Relaxed structures: P-6m2 WC(10-11) on Pnma Ru4Si3(001)

4 cells of WC(10-11) on 2 of Ru4Si3(001), with [11-2-3] along [010]; the film is strained by −1.2% and −4.7% in the plane and +1.7% along its normal. The learned potential PET-MAD placed the film on the substrate, for up to three pairs of terminations. DFT then relaxed up to 6 Å on each side of the interface, with the rest of the substrate held and the rest of the film rigid, and the same atoms of each slab alone.

The interface (28 C, 32 Ru, 24 Si and 28 W atoms), relaxed in r2SCAN+rVV10:
112
Lattice="4.0071 0 0 0 10.3445 0 0 0 43.2" pbc="T T F"
Ru 1 1.693 6.982
Si 1.004 4.391 6.955
Ru 1 6.865 6.982
Si 1.004 9.563 6.955
Si 3.003 0.82 7.94
Si 3.003 5.992 7.94
Ru 3.006 3.535 8.028
Ru 3.006 8.707 8.028
Si 1.002 2.562 9.188
Si 1.002 7.734 9.188
Ru 1.001 5.17 9.304
Ru 1.001 10.343 9.304
Ru 3.006 1.77 10.244
Ru 3.006 6.943 10.244
Si 3.007 4.485 10.55
Si 3.007 9.657 10.55
Ru 1.003 3.389 11.447
Ru 1.003 8.561 11.447
Ru 1.002 0.796 11.914
Ru 1.002 5.968 11.914
Si 3.005 1.945 12.705
Si 3.005 7.117 12.705
Ru 3.005 4.352 13.143
Ru 3.005 9.524 13.143
Ru 1.002 2.539 14.125
Ru 1.002 7.711 14.125
Si 1.002 5.148 14.181
Si 1.002 10.32 14.181
Ru 3.005 0.896 15.443
Si 3.005 3.367 15.374
Ru 3.005 6.068 15.443
Si 3.005 8.54 15.374
Si 1.002 1.805 16.528
Ru 1.002 4.276 16.459
Si 1.002 6.977 16.528
Ru 1.002 9.448 16.459
Si 2.993 5.205 17.693
Si 3.01 10.343 17.716
Ru 3.01 2.602 17.765
Ru 3.006 7.81 17.754
Ru 1.011 0.788 18.764
Ru 0.985 6.003 18.761
Si 0.984 3.197 19.207
Si 1.027 8.372 19.27
Ru 2.972 4.395 19.928
Ru 3.043 9.535 20.011
Ru 2.997 1.785 20.43
Ru 2.982 6.965 20.442
Si 1.1 0.536 21.231
Si 0.894 5.893 21.293
Ru 0.918 3.557 21.605
Ru 1.096 8.469 21.869
Si 2.917 2.758 22.495
Ru 2.823 5.245 22.621
Ru 3.186 10.296 22.607
Si 3.112 7.667 22.787
W 0.966 6.687 24.407
W 0.055 4.048 24.485
W 1.9 9.301 24.519
W 2.996 1.539 24.641
C 2.057 4.871 24.711
C 2.976 7.471 24.795
C 3.921 10.032 24.792
C 1.03 2.236 24.922
W 0.927 0.807 26.446
W 1.965 3.414 26.413
W 2.951 5.988 26.353
W 3.902 8.565 26.392
C 3.978 4.136 26.698
C 0.938 6.716 26.658
C 1.917 9.292 26.721
C 2.934 1.543 26.78
W 2.883 0.079 28.341
W 3.9 2.684 28.336
W 0.889 5.267 28.304
W 1.879 7.836 28.307
C 0.88 0.82 28.643
C 1.894 3.412 28.63
C 2.893 5.99 28.609
C 3.882 8.568 28.62
W 1.837 1.947 30.23
W 2.838 4.533 30.23
W 3.84 7.119 30.23
W 0.835 9.706 30.23
C 2.841 0.094 30.541
C 3.842 2.68 30.541
C 0.837 5.266 30.541
C 1.839 7.853 30.541
W 3.805 1.218 32.15
W 0.8 3.804 32.15
W 1.802 6.39 32.15
W 2.804 8.977 32.15
C 1.802 1.953 32.457
C 2.804 4.539 32.457
C 3.806 7.125 32.457
C 0.8 9.711 32.457
W 1.763 0.49 34.081
W 2.765 3.076 34.081
W 3.766 5.662 34.081
W 0.761 8.249 34.081
C 3.774 1.224 34.377
C 0.768 3.811 34.377
C 1.77 6.397 34.377
C 2.772 8.983 34.377
W 0.734 2.344 35.957
W 1.735 4.93 35.957
W 2.737 7.516 35.957
W 3.739 10.102 35.957
C 1.713 0.495 36.252
C 2.715 3.082 36.252
C 3.716 5.668 36.252
C 0.711 8.254 36.252

The strained slab of P-6m2 WC(10-11) alone (28 C and 28 W atoms), relaxed in r2SCAN+rVV10:
56
Lattice="4.0071 0 0 0 10.3445 0 0 0 25.6" pbc="T T F"
W 3.026 1.529 6.962
W 0.021 4.115 6.962
W 1.023 6.701 6.962
W 2.025 9.287 6.962
C 1.025 2.254 7.204
C 2.027 4.84 7.204
C 3.029 7.426 7.205
C 0.023 10.012 7.205
W 0.961 0.807 8.811
W 1.963 3.393 8.811
W 2.965 5.979 8.811
W 3.966 8.565 8.811
C 2.971 1.535 9.08
C 3.973 4.121 9.079
C 0.968 6.707 9.08
C 1.97 9.293 9.08
W 2.918 0.081 10.712
W 3.92 2.667 10.712
W 0.914 5.253 10.712
W 1.916 7.839 10.712
C 0.913 0.814 11.017
C 1.915 3.4 11.017
C 2.917 5.986 11.017
C 3.918 8.572 11.017
W 1.867 1.942 12.62
W 2.869 4.528 12.62
W 3.87 7.114 12.62
W 0.865 9.7 12.62
C 2.871 0.089 12.931
C 3.873 2.675 12.931
C 0.867 5.261 12.931
C 1.869 7.848 12.931
W 3.836 1.213 14.54
W 0.83 3.799 14.54
W 1.832 6.386 14.54
W 2.834 8.972 14.54
C 1.832 1.948 14.847
C 2.834 4.534 14.847
C 3.836 7.12 14.847
C 0.83 9.706 14.847
W 1.793 0.485 16.47
W 2.795 3.071 16.47
W 3.796 5.657 16.47
W 0.791 8.244 16.47
C 3.804 1.22 16.766
C 0.799 3.806 16.766
C 1.8 6.392 16.766
C 2.802 8.978 16.766
W 0.764 2.339 18.347
W 1.766 4.925 18.347
W 2.767 7.511 18.347
W 3.769 10.097 18.347
C 1.743 0.49 18.642
C 2.745 3.077 18.642
C 3.747 5.663 18.642
C 0.741 8.249 18.642

The interface (28 C, 32 Ru, 24 Si and 28 W atoms), relaxed in r2SCAN+rVV10:
112
Lattice="4.0071 0 0 0 10.3445 0 0 0 43.2" pbc="T T F"
Si 1.004 2.55 6.916
Si 1.004 7.722 6.916
Ru 1.006 5.031 7.015
Ru 1.006 10.203 7.015
Ru 3.008 1.786 7.835
Ru 3.008 6.959 7.835
Si 3.011 4.556 8.29
Si 3.011 9.728 8.29
Ru 1.004 3.359 9.164
Ru 1.004 8.531 9.164
Ru 1.003 0.775 9.583
Ru 1.003 5.948 9.583
Si 3.009 1.975 10.29
Si 3.009 7.147 10.29
Ru 3.006 4.358 10.793
Ru 3.006 9.53 10.793
Ru 1.002 2.539 11.783
Si 1.002 5.148 11.839
Ru 1.002 7.711 11.783
Si 1.002 10.32 11.839
Si 3.005 3.367 13.033
Si 3.005 8.54 13.033
Ru 3.005 0.896 13.101
Ru 3.005 6.068 13.101
Ru 1.002 4.276 14.118
Ru 1.002 9.448 14.118
Si 1.002 1.805 14.186
Si 1.002 6.977 14.186
Si 3.005 0.025 15.38
Ru 3.005 2.633 15.436
Si 3.005 5.197 15.38
Ru 3.005 7.806 15.436
Ru 1.002 0.82 16.418
Ru 1.002 5.993 16.418
Si 1.002 3.228 16.855
Si 1.002 8.4 16.855
Ru 3.005 4.376 17.646
Ru 3.005 9.548 17.646
Ru 2.992 1.785 18.102
Ru 3.006 6.961 18.116
Si 0.991 0.698 18.925
Si 1.008 5.802 18.969
Ru 1.003 8.662 19.297
Ru 0.98 3.349 19.405
Ru 2.996 5.18 20.296
Si 2.994 7.847 20.327
Ru 3.029 0.08 20.358
Si 2.979 2.573 20.359
Ru 0.965 6.928 21.499
Si 0.888 9.529 21.605
Si 1.146 4.429 21.678
Ru 1.112 1.603 21.867
Si 2.982 6.119 22.495
Ru 3.209 3.426 22.636
Ru 2.853 8.692 22.667
Si 3.107 0.768 22.815
W 0.962 10.105 24.431
W 0.046 7.44 24.521
W 1.879 2.382 24.56
W 2.963 4.958 24.703
C 2.043 8.271 24.749
C 2.963 0.553 24.82
C 3.896 3.103 24.868
C 1.002 5.642 24.978
W 3.881 1.633 26.438
W 2.934 9.399 26.385
W 0.899 4.216 26.502
W 1.941 6.827 26.463
C 3.955 7.548 26.74
C 0.921 10.127 26.694
C 1.891 2.36 26.765
C 2.91 4.957 26.834
W 0.866 8.681 28.346
W 1.856 0.904 28.351
W 2.858 3.491 28.391
W 3.874 6.099 28.386
C 2.87 9.404 28.649
C 3.858 1.635 28.664
C 0.854 4.234 28.692
C 1.868 6.828 28.675
W 3.813 0.19 30.275
W 0.807 2.776 30.275
W 1.809 5.362 30.275
W 2.811 7.948 30.275
C 1.811 0.923 30.586
C 2.813 3.509 30.586
C 3.815 6.095 30.586
C 0.81 8.681 30.586
W 2.776 2.047 32.195
W 3.778 4.633 32.195
W 0.773 7.219 32.195
W 1.774 9.805 32.195
C 3.778 0.196 32.502
C 0.773 2.782 32.502
C 1.774 5.368 32.502
C 2.776 7.954 32.502
W 0.734 1.319 34.126
W 1.735 3.905 34.126
W 2.737 6.491 34.126
W 3.739 9.077 34.126
C 2.745 2.053 34.422
C 3.746 4.639 34.422
C 0.741 7.225 34.422
C 1.743 9.812 34.422
W 2.71 0.586 36.002
W 3.711 3.172 36.002
W 0.706 5.758 36.002
W 1.708 8.345 36.002
C 0.684 1.324 36.297
C 1.685 3.91 36.297
C 2.687 6.496 36.297
C 3.689 9.082 36.297

The interface (28 C, 32 Ru, 24 Si and 28 W atoms), relaxed in r2SCAN+rVV10:
112
Lattice="4.0071 0 0 0 10.3445 0 0 0 43.2" pbc="T T F"
Ru 3.009 2.197 7.031
Ru 3.009 7.369 7.031
Si 3.006 4.886 7.116
Si 3.006 10.058 7.116
Ru 1.008 3.312 7.818
Ru 1.008 8.485 7.818
Ru 1.002 0.66 8.254
Ru 1.002 5.832 8.254
Si 3.007 1.732 9.308
Si 3.007 6.904 9.308
Ru 3.007 4.321 9.539
Ru 3.007 9.493 9.539
Ru 1.002 2.518 10.456
Ru 1.002 7.69 10.456
Si 1.003 5.127 10.558
Si 1.003 10.299 10.558
Si 3.005 3.367 11.742
Si 3.005 8.54 11.742
Ru 3.005 0.896 11.811
Ru 3.005 6.068 11.811
Ru 1.002 4.276 12.827
Ru 1.002 9.448 12.827
Si 1.002 1.805 12.896
Si 1.002 6.977 12.896
Si 3.005 0.025 14.089
Ru 3.005 2.633 14.146
Si 3.005 5.197 14.089
Ru 3.005 7.806 14.146
Ru 1.002 0.82 15.127
Ru 1.002 5.993 15.127
Si 1.002 3.228 15.565
Si 1.002 8.4 15.565
Ru 3.005 4.376 16.356
Ru 3.005 9.548 16.356
Ru 3.005 1.79 16.837
Ru 3.005 6.962 16.837
Si 1.001 0.692 17.628
Si 0.998 5.835 17.653
Ru 0.997 3.431 18.017
Ru 1.006 8.631 18.024
Ru 3.01 0.094 19.06
Si 3.002 2.643 19.101
Si 3.017 7.808 19.068
Ru 3 5.151 19.153
Si 1.001 4.363 20.242
Ru 0.997 6.89 20.237
Si 0.979 9.638 20.221
Ru 1.028 1.808 20.31
Ru 2.966 8.687 21.34
Si 2.901 0.876 21.474
Si 3.115 6.11 21.526
Ru 3.084 3.342 21.692
Si 0.963 7.85 22.391
Ru 1.171 5.139 22.527
Ru 0.85 0.072 22.558
Si 1.079 2.51 22.697
W 2.945 1.488 24.319
W 2.025 9.17 24.433
W 3.856 4.109 24.457
W 0.936 6.688 24.595
C 0.019 9.997 24.645
C 0.938 2.283 24.702
C 1.863 4.831 24.756
C 2.978 7.371 24.865
W 0.906 0.784 26.277
W 1.854 3.359 26.328
W 2.878 5.944 26.393
W 3.921 8.554 26.358
C 2.9 1.51 26.582
C 1.927 9.276 26.632
C 3.869 4.088 26.655
C 0.883 6.684 26.725
W 2.845 0.065 28.237
W 3.835 2.631 28.241
W 0.83 5.219 28.281
W 1.845 7.827 28.279
C 0.841 0.787 28.539
C 1.829 3.363 28.553
C 2.833 5.961 28.582
C 3.846 8.556 28.566
W 1.783 1.917 30.166
W 2.785 4.504 30.166
W 3.787 7.09 30.166
W 0.781 9.676 30.166
C 2.787 0.065 30.477
C 3.789 2.651 30.477
C 0.784 5.237 30.477
C 1.785 7.823 30.477
W 3.752 1.189 32.086
W 0.747 3.775 32.086
W 1.748 6.361 32.086
W 2.75 8.947 32.086
C 1.749 1.923 32.393
C 2.75 4.51 32.393
C 3.752 7.096 32.393
C 0.747 9.682 32.393
W 1.709 0.461 34.016
W 2.711 3.047 34.016
W 3.713 5.633 34.016
W 0.708 8.219 34.016
C 3.72 1.195 34.312
C 0.715 3.781 34.312
C 1.717 6.367 34.312
C 2.719 8.953 34.312
W 0.68 2.314 35.893
W 1.682 4.9 35.893
W 2.684 7.486 35.893
W 3.685 10.072 35.893
C 1.659 0.466 36.188
C 2.661 3.052 36.188
C 3.663 5.638 36.188
C 0.658 8.224 36.188
